Relaxed structures: amorphous Zr50Y31Al19 oxide

A learned potential made each cell by melting and quenching, and DFT then relaxed it at 0 K.

A cell of the glass, with its volume free (Al7O63Y11Zr18), relaxed in r2SCAN+rVV10:
99
Lattice="10.8518 0 0 0 10.8518 0 0 0 10.8518" pbc="T T T"
O 7.245 10.551 0.069
O 5.187 1.84 0.188
Y 4.797 6.082 0.167
Y 8.877 1.516 0.36
Zr 9.533 8.7 0.524
Zr 8.591 4.937 0.664
Al 2.775 10.221 0.706
Al 5.807 0.327 0.833
Zr 3.269 2.511 0.764
O 7.599 3.188 1.104
Al 0.621 3.759 1.249
O 10.557 5.225 1.234
O 4.48 10.132 1.245
Y 1.261 6.872 1.305
O 2.118 0.842 1.504
O 5.705 7.457 1.544
O 9.567 10.59 1.536
O 10.434 2.461 1.742
O 2.38 8.827 1.715
O 5.488 4.654 1.848
O 7.99 8.36 1.85
O 3.286 6.395 2.026
O 2.144 3.931 2.158
O 6.765 0.855 2.29
O 10.601 8.1 2.299
Zr 4.175 8.35 2.571
O 4.329 2.609 2.67
Zr 6.412 2.902 2.75
O 8.07 5.396 2.808
Y 0.326 0.895 2.895
Zr 7.86 10.046 2.858
Zr 3.886 4.676 3.092
Zr 6.961 7.033 3.162
O 5.992 9.25 3.511
O 8.23 2.733 3.917
O 4.972 6.511 3.901
O 9.342 10.755 4.132
O 8.213 8.309 4.37
Y 10.424 8.657 4.39
O 3.502 8.834 4.448
O 5.939 4.014 4.641
O 1.038 1.868 4.816
O 5.984 1.325 5.017
Zr 8.311 4.415 4.97
O 3.431 4.194 5.055
O 7.266 6.17 5.336
O 0.855 7.102 5.319
O 1.161 9.915 5.412
Y 5.133 10.1 5.384
Y 8.079 1.122 5.56
O 10.147 5.023 5.574
Al 1.792 0.655 5.837
Zr 5.174 5.803 5.817
O 3.538 0.885 5.881
Y 1.297 3.879 5.856
Zr 4.743 2.637 6.043
Zr 2.458 8.191 6.036
O 5.663 7.757 6.416
Zr 7.752 7.954 6.43
O 7.104 9.987 6.539
O 8.07 3.18 6.617
O 3.327 6.403 6.575
O 9.735 8.498 6.628
Zr 10.65 6.54 7.035
O 3.808 9.195 7.2
O 9.054 0.618 7.437
O 0.063 2.943 7.392
O 5.139 4.431 7.353
O 1.555 0.609 7.607
O 2.728 3.3 7.567
O 8.709 6.294 7.713
O 5.28 1.773 7.778
O 1.18 5.384 7.808
O 1.212 8.149 7.864
Y 10.691 10.111 8.029
Al 5.225 8.306 8.134
Zr 9.18 2.602 8.267
Y 3.744 0.237 8.36
Zr 3.186 5.284 8.415
O 7.077 8.085 8.527
Zr 7.426 10.45 8.836
Zr 1.348 2.341 8.928
O 4.652 6.833 8.891
O 5.473 9.911 8.957
Al 7.779 6.604 9.203
O 7.586 1.667 9.293
Y 5.91 3.211 9.362
O 10.49 1.354 9.536
Al 1.867 8.091 9.518
O 9.175 9.612 9.499
O 2.876 1.406 9.923
O 2.628 9.625 9.886
O 9.24 3.752 9.971
O 6.852 5.3 10.008
O 4.033 4.168 10.084
O 2.473 6.527 10.092
O 0.431 8.175 10.523
O 1.484 3.422 10.623
O 8.771 6.86 10.63

A cell of the glass, with its volume free (Al7O63Y11Zr18), relaxed in r2SCAN+rVV10:
99
Lattice="10.8344 0 0 0 10.8344 0 0 0 10.8344" pbc="T T T"
O 0.45 7.001 0.021
O 9.336 1.394 0.122
Al 9.394 3.192 0.058
Al 6.009 3.501 0.334
Zr 5.579 10.71 0.471
O 1.597 0.882 0.709
O 5.631 1.862 0.866
O 8.66 7.716 0.888
O 5.997 8.603 0.857
Zr 8.052 5.496 1.355
O 1.218 9.259 1.478
O 7.583 10.557 1.491
O 4.077 6.371 1.621
O 3.806 10.295 1.582
O 3.18 2.917 1.679
Zr 10.685 7.722 1.66
O 9.014 3.388 1.853
O 6.207 4.445 1.929
Zr 2.581 4.926 1.899
O 0.825 4.017 1.957
Zr 3.192 8.303 1.989
Zr 8.778 1.222 2.151
Zr 7.416 8.764 2.367
O 9.795 5.888 2.563
O 1.653 6.879 2.747
Y 2.051 0.604 2.936
Y 5.083 2.611 2.962
O 7.272 6.665 3.027
O 10.666 1.512 3.117
O 7.166 1.974 3.112
O 9.297 8.546 3.289
Zr 10.405 3.732 3.464
Zr 5.328 6.01 3.482
O 3.736 4.473 3.687
O 2.538 9.424 3.741
O 4.185 7.681 3.82
O 6.175 9.416 3.793
O 8.626 0.236 4.154
O 4.304 0.985 4.207
Zr 9.209 6.778 4.442
Al 7.551 1.738 4.811
O 1.113 3.527 4.828
Zr 1.97 7.672 4.822
Zr 4.368 9.689 4.944
O 9.697 4.953 5.01
O 1.406 0.474 5.169
O 9.179 2.495 5.153
Al 2.725 4.142 5.165
Zr 10.314 0.737 5.346
O 5.633 5.77 5.301
O 6.276 2.961 5.383
O 0.038 7.585 5.394
Y 7.686 9.596 5.477
O 2.462 5.839 5.684
O 8.096 7.469 5.913
O 6.652 0.634 5.972
Al 4.932 1.712 5.979
O 3.523 2.942 6.179
O 3.034 8.521 6.183
O 5.729 8.993 6.354
O 4.014 0.231 6.582
O 9.544 10.119 6.668
Y 10.409 3.787 6.783
Al 6.767 3.25 7.114
Y 5.956 6.925 7.083
O 10.797 1.629 7.207
Y 2.093 0.992 7.309
Al 2.351 6.204 7.438
Y 9.96 7.87 7.569
O 5.514 2.163 7.751
O 8.4 3.315 7.764
O 6.311 4.797 7.849
O 1.681 4.582 7.901
O 9.893 5.503 8.087
O 3.952 6.144 8.134
Y 5.489 10.395 8.081
O 1.113 7.119 8.249
Y 4.026 3.844 8.326
O 7.946 7.089 8.404
Y 9.809 0.359 8.938
O 1.13 10.538 8.921
Zr 8.054 5.099 8.967
O 5.685 8.21 8.973
O 2.756 2.2 9.095
O 9.322 9.138 9.298
Zr 0.55 5.466 9.605
O 6.93 10.439 9.721
O 4.133 10.664 9.793
O 0.116 3.246 9.961
Zr 7.526 8.359 9.977
O 4.828 4.328 10.258
Y 4.648 6.648 10.255
O 7.617 3.586 10.481
Zr 2.294 10.071 10.506
O 9.468 5.095 10.638
O 6.934 6.202 10.58
O 2.27 4.849 10.691
Zr 1.921 2.685 10.783
O 3.109 8.207 10.774

A cell of the glass, with its volume free (Al7O63Y11Zr18), relaxed in r2SCAN+rVV10:
99
Lattice="10.7578 0 0 0 10.7578 0 0 0 10.7578" pbc="T T T"
O 5.033 3.432 0.123
Al 8.488 3.471 0.08
O 10.283 3.419 0.17
O 2.347 3.201 0.317
O 0.919 5.941 0.301
O 3.561 6.03 0.409
Al 5.949 2.039 0.711
O 7.988 5.011 0.72
Y 9.866 7.392 0.68
Y 4.262 10.174 0.706
Al 3.712 4.311 0.85
O 2.387 8.45 0.929
Zr 0.845 1.983 1.007
O 7.703 2.129 0.972
O 5.233 8.293 1.198
Zr 8.722 0.134 1.393
O 7.838 7.516 1.525
O 10.393 9.448 1.53
O 2.22 0.519 1.559
O 4.937 1.23 1.888
O 10.119 1.291 2.231
Zr 3.856 7.089 2.203
O 5.749 6.053 2.419
Zr 1.464 9.608 2.535
O 3.723 4.26 2.603
Zr 7.869 5.505 2.686
O 9.828 6.421 2.686
O 7.558 10.296 2.805
O 1.24 2.844 2.861
Y 6.525 8.411 2.948
Y 0.609 4.947 3.134
O 2.085 6.573 3.13
O 3.621 9.23 3.056
Y 3.373 1.956 3.221
O 9.263 4.043 3.701
O 6.724 4.106 3.775
O 1.308 0.376 4.147
Zr 10.634 1.882 4.232
O 0.931 8.631 4.19
Zr 4.91 4.929 4.311
O 4.349 6.981 4.254
O 7.583 7.018 4.298
O 8.686 1.636 4.556
Y 9.745 7.616 4.64
O 4.276 0.563 4.745
Al 4.258 9.578 4.703
Al 7.903 3.213 4.78
O 4.035 3.193 4.93
O 5.982 9.13 5.035
O 0.405 5.95 5.072
Zr 2.275 7.081 5.151
O 9.507 9.702 5.305
O 0.72 3.45 5.4
Y 7.622 10.736 5.489
O 6.576 2.415 5.841
O 3.062 8.942 5.819
O 3.077 5.535 6.026
Zr 0.761 9.902 5.995
O 5.987 5.342 6.16
Zr 6.708 7.36 6.246
Zr 4.703 1.841 6.28
O 0.148 1.164 6.383
O 8.567 3.892 6.36
Zr 10.262 4.928 6.583
O 8.856 6.621 6.572
O 0.514 7.944 6.592
Al 1.276 2.488 6.777
O 4.954 7.637 7.136
O 2.827 1.986 7.283
O 5.088 0.045 7.449
O 7.621 8.789 7.418
O 7.785 0.748 7.518
Zr 6.915 3.973 7.698
O 1.984 10.056 7.656
O 5.096 3.176 7.94
Y 4.148 5.667 7.901
O 0.223 3.262 7.979
Zr 3.876 9.148 7.978
Zr 9.658 7.92 8.077
O 10.253 9.94 8.115
Y 9.578 1.397 8.384
O 10.617 5.812 8.373
O 6.311 5.58 8.763
Zr 6.753 10.375 8.85
O 2.655 4.397 8.907
O 2.99 7.503 8.933
O 8.169 3.177 9.127
Y 3.717 2.188 9.34
Zr 1.134 9.972 9.448
O 5.461 8.935 9.473
Zr 0.835 4.505 9.613
O 8.545 7.46 9.68
O 3.097 10.638 9.703
O 0.506 8.094 9.752
O 0.297 0.942 10.07
O 5.613 0.921 10.115
O 8.273 10.591 10.203
Al 2.135 7.157 10.445
Y 6.56 6.962 10.522

A cell of the glass, with its volume free (Al7O63Y11Zr18), relaxed in r2SCAN+rVV10:
99
Lattice="10.8746 0 0 0 10.8746 0 0 0 10.8746" pbc="T T T"
Zr 4.235 10.227 0.146
Zr 4.077 4.832 0.17
O 2.436 0.562 0.326
O 8.459 6.82 0.392
O 9.283 9.486 0.625
O 8.863 1.4 0.665
Y 7.523 4.886 0.751
Y 7.206 8.702 0.809
Y 6.541 1.801 0.906
Y 1.045 4.404 0.93
O 9.664 3.832 0.974
O 5.523 3.838 1.367
Y 2.474 7.733 1.626
O 6.054 10.609 1.554
O 3.009 4.159 1.934
O 4.324 6.436 1.965
O 0.933 9.406 1.955
Al 10.129 9.528 2.14
O 3.622 9.665 2.133
Zr 9.687 2.142 2.433
O 0.835 2.48 2.392
Y 2.023 0.432 2.568
O 0.603 5.802 2.572
O 7.768 2.776 2.7
O 7.034 5.386 2.914
O 6.479 8.477 2.896
O 9.823 0.176 3.047
Zr 4.764 4.913 3.101
O 9.364 8.346 3.219
Zr 5.213 10.078 3.43
O 4.025 1.179 3.541
O 1.883 7.759 3.917
Zr 10.858 7.051 4.035
Y 1.435 3.968 4.074
Zr 7.106 7.1 4.179
Zr 7.866 4.022 4.319
O 9.826 3.09 4.351
O 3.407 4.595 4.589
O 5.932 3.525 4.695
O 8.863 5.938 4.7
O 1.842 10.626 4.692
O 6.184 0.349 4.765
O 5.47 6.229 4.886
Y 9.028 9.93 4.938
Al 2.372 8.986 5.036
O 4.187 9.081 5.025
Zr 4.902 1.818 5.222
O 0.514 5.569 5.349
O 7.473 8.47 5.549
O 1.307 2.375 5.655
O 10.614 8.449 5.662
O 8.504 0.972 5.869
Al 1.88 0.767 6.243
Zr 10.083 2.165 6.277
O 3.744 0.559 6.446
O 8.356 3.951 6.381
Zr 4.345 5.158 6.405
O 0.13 0.221 6.603
Zr 9.897 5.487 6.687
O 3.917 3.197 6.777
O 2.219 8.898 6.834
Zr 4.307 9.434 7.128
Al 10.788 9.397 7.162
O 8.572 6.87 7.34
Al 7.621 8.407 7.335
O 10.689 3.759 7.377
O 8.962 9.623 7.377
O 6.293 9.731 7.425
O 6.214 1.951 7.523
O 2.737 5.631 7.458
O 5.947 5.063 7.629
Zr 7.621 0.441 7.727
Y 1.878 3.682 8.037
O 1.955 1.33 8.124
Zr 7.227 3.706 8.138
O 4.458 7.628 8.14
O 8.882 2.081 8.182
O 0.044 6.38 8.406
Y 4.206 1.705 8.566
Y 2.069 7.37 8.778
O 0.422 9.088 8.811
O 3.699 10.372 8.887
O 7.295 7.88 9.08
O 8.776 4.859 9.184
Zr 9.141 6.81 9.352
Al 5.63 7.327 9.421
O 3.536 3.563 9.632
Zr 1.56 10.694 9.574
O 7.709 10.775 9.66
O 10.618 0.784 9.869
O 0.629 3.495 9.895
Zr 9.686 2.807 9.978
O 7.327 3.126 10.15
O 5.737 5.825 10.336
O 5.049 1.114 10.448
Al 9.199 0.006 10.507
O 2.503 8.863 10.498
O 5.308 8.538 10.669
O 2.348 6.04 10.766

A cell of the glass, with its volume free (Al6O63Y12Zr18), relaxed in r2SCAN+rVV10:
99
Lattice="10.7178 0 0 0 10.7178 0 0 0 10.7178" pbc="T T T"
O 10.482 9.603 0.049
Y 6.877 8.711 0.207
O 5.042 7.141 0.361
O 7.538 0.066 0.519
Zr 8.739 5.916 0.642
Y 1.416 0.766 0.652
O 10.571 4.496 0.749
O 2.201 7.708 0.941
Zr 1.518 5.672 0.985
O 3.26 4.438 1.088
O 4.758 9.701 1.053
Al 4.876 0.793 1.2
O 3.3 1.371 1.628
Zr 5.146 5.443 1.625
O 8.523 8.011 1.603
Zr 9.742 2.775 1.676
Zr 0.049 8.473 1.677
O 7.192 5.41 1.942
Al 7.653 0.693 2.203
O 7.798 2.506 2.17
O 9.503 0.679 2.298
O 0.821 2.125 2.334
O 10.419 6.496 2.308
O 1.416 9.988 2.342
O 5.829 0.95 2.654
Y 3.347 8.811 2.733
O 4.356 6.833 2.99
Y 3.002 2.908 3.115
O 1.671 4.956 3.081
O 4.979 4.192 3.27
O 9.66 4.008 3.415
Al 10.709 5.376 3.576
Zr 0.161 0.384 3.714
O 10.227 8.971 3.709
O 7.585 10.297 3.668
Y 7.36 3.967 3.756
O 1.853 7.604 3.836
Y 8.222 8.182 3.807
O 1.748 1.553 4.44
Zr 3.159 5.919 4.432
O 4.076 9.915 4.464
Zr 5.863 0.262 4.617
O 7.545 6.075 4.758
O 4.316 1.699 5.177
O 6.808 2.311 5.19
O 10.497 5.989 5.204
O 6.426 8.557 5.211
O 9.938 1.384 5.317
O 2.776 4.048 5.252
Zr 0.643 7.951 5.503
Al 6.19 6.857 5.582
O 0.92 10.017 5.648
Zr 2.872 0.392 5.664
O 4.858 5.805 5.667
Y 0.597 3.191 5.794
O 2.403 6.827 6.047
O 8.922 3.839 6.135
O 9.152 8.027 6.105
Y 4.779 3.615 6.354
Zr 8.21 1.88 6.621
Zr 8.771 5.788 6.643
O 6.425 0.059 6.651
Al 10.671 0.457 6.87
O 1.513 1.466 6.979
Zr 7.577 9.073 7.038
O 8.951 10.592 6.989
O 6.954 6.994 7.204
O 0.865 4.476 7.441
O 3.448 10.694 7.536
O 0.844 7.749 7.642
O 6.732 4.359 7.848
O 9.904 2.064 7.874
Zr 2.119 6 7.865
O 3.8 4.824 8.09
O 4.7 2.552 8.261
O 9.571 6.141 8.397
O 0.421 10.393 8.449
Al 2.05 0.558 8.519
Y 5.293 0.461 8.608
O 7.381 1.553 8.581
O 3.469 7.268 8.79
Y 5.595 6.307 8.869
O 8.382 9.008 8.988
Zr 10.251 8.157 9.072
O 5.554 9 9.102
Y 10.596 3.707 9.256
O 2.091 2.112 9.537
Zr 6.731 3.254 9.523
Y 9.13 0.426 9.552
Zr 3.531 3.546 9.733
O 1.824 4.985 9.792
O 2.735 10.306 9.942
O 7.482 6.689 10.119
Zr 3.688 8.557 10.23
O 8.417 3.965 10.359
O 5.375 4.555 10.355
O 5.295 1.797 10.524
O 10.307 1.891 10.616
O 10.607 7.009 10.674

A cell of the glass, with its volume free (Al7O63Y11Zr18), relaxed in r2SCAN+rVV10:
99
Lattice="10.9038 0 0 0 10.9038 0 0 0 10.9038" pbc="T T T"
O 9.841 4.617 0.217
O 9.436 7.506 0.272
O 3.304 7.568 0.338
Y 3.817 0.913 0.416
O 7.505 5.833 0.379
Zr 10.006 2.459 0.491
O 7.891 9.478 0.633
Zr 9.982 9.592 0.682
O 0.935 8.462 0.776
Al 4.68 8.624 0.751
O 9.375 0.698 0.972
O 7.854 2.906 0.96
O 1.821 5.107 0.998
O 3.042 2.837 1.164
O 5.752 1.433 1.36
O 5.662 7.373 1.389
Zr 9.219 5.887 1.714
O 4.283 9.995 1.709
Zr 1.876 6.938 1.949
O 5.72 4.705 2.141
O 0.166 2.815 2.182
Zr 6.542 2.76 2.595
O 1.93 0.029 2.698
Zr 1.987 3.632 2.713
Al 6.151 6.375 2.695
O 10.098 9.901 2.702
O 10.862 6.74 2.763
O 8.764 4.348 3.014
O 7.849 6.871 3.025
Al 3.161 9.772 3.032
O 3.009 8.029 3.178
O 2.574 5.427 3.515
Al 0.483 10.684 3.625
O 8.043 1.751 3.718
Zr 9.838 2.722 3.895
Y 9.373 8.394 4.078
O 5.62 1.265 4.205
O 3.045 2.677 4.237
O 5.544 6.414 4.351
O 0.494 3.969 4.479
O 0.102 1.22 4.561
O 6.245 3.626 4.686
O 0.631 9.249 4.708
O 3.629 10.012 4.753
Y 7.762 5.245 4.862
Y 4.217 4.606 5.125
Y 0.814 6.101 5.103
O 9.552 6.508 5.111
Zr 4.026 1.083 5.361
Y 4.41 7.984 5.477
Zr 7.067 1.83 5.624
O 8.857 3.333 5.678
Y 1.467 2.742 6.069
O 2.36 7.485 6.135
O 8.951 8.8 6.186
O 2.217 4.816 6.328
Zr 1.822 9.527 6.345
O 2.285 0.695 6.539
O 4.056 2.856 6.611
O 5.491 0.695 6.836
O 7.583 6.207 6.774
Al 9.166 7.091 6.84
O 8.524 0.821 6.865
O 4.569 6.091 6.917
O 5.985 8.418 7.014
O 10.838 6.502 7.21
O 6.885 2.921 7.427
Al 6.121 6.72 7.544
O 3.602 9.41 7.49
O 0.346 9.983 7.507
O 0.101 2.234 7.644
Zr 9.128 2.817 7.694
Zr 9.179 10.004 7.813
Zr 2.504 6.064 7.907
Zr 5.357 9.933 8.282
Zr 5.09 2.481 8.353
O 8.972 4.652 8.597
O 8.906 7.768 8.59
Y 1.256 0.664 8.859
O 1.136 4.773 8.898
O 7.472 9.938 8.953
O 1.61 7.514 9.076
O 3.158 2.188 9.301
O 6.222 6.599 9.273
O 3.578 5.077 9.401
Y 10.517 6.267 9.376
O 5.408 0.819 9.529
O 8.646 2.201 9.61
O 10.225 10.348 9.716
O 5.832 3.706 9.892
O 5.443 9.019 10.142
Zr 7.776 4.166 10.161
Zr 7.552 7.998 10.172
O 2.547 10.275 10.153
Zr 2.187 3.757 10.257
Al 2.101 8.594 10.347
O 0.753 2.228 10.351
Y 7.331 0.643 10.846
Y 5.053 5.615 10.901
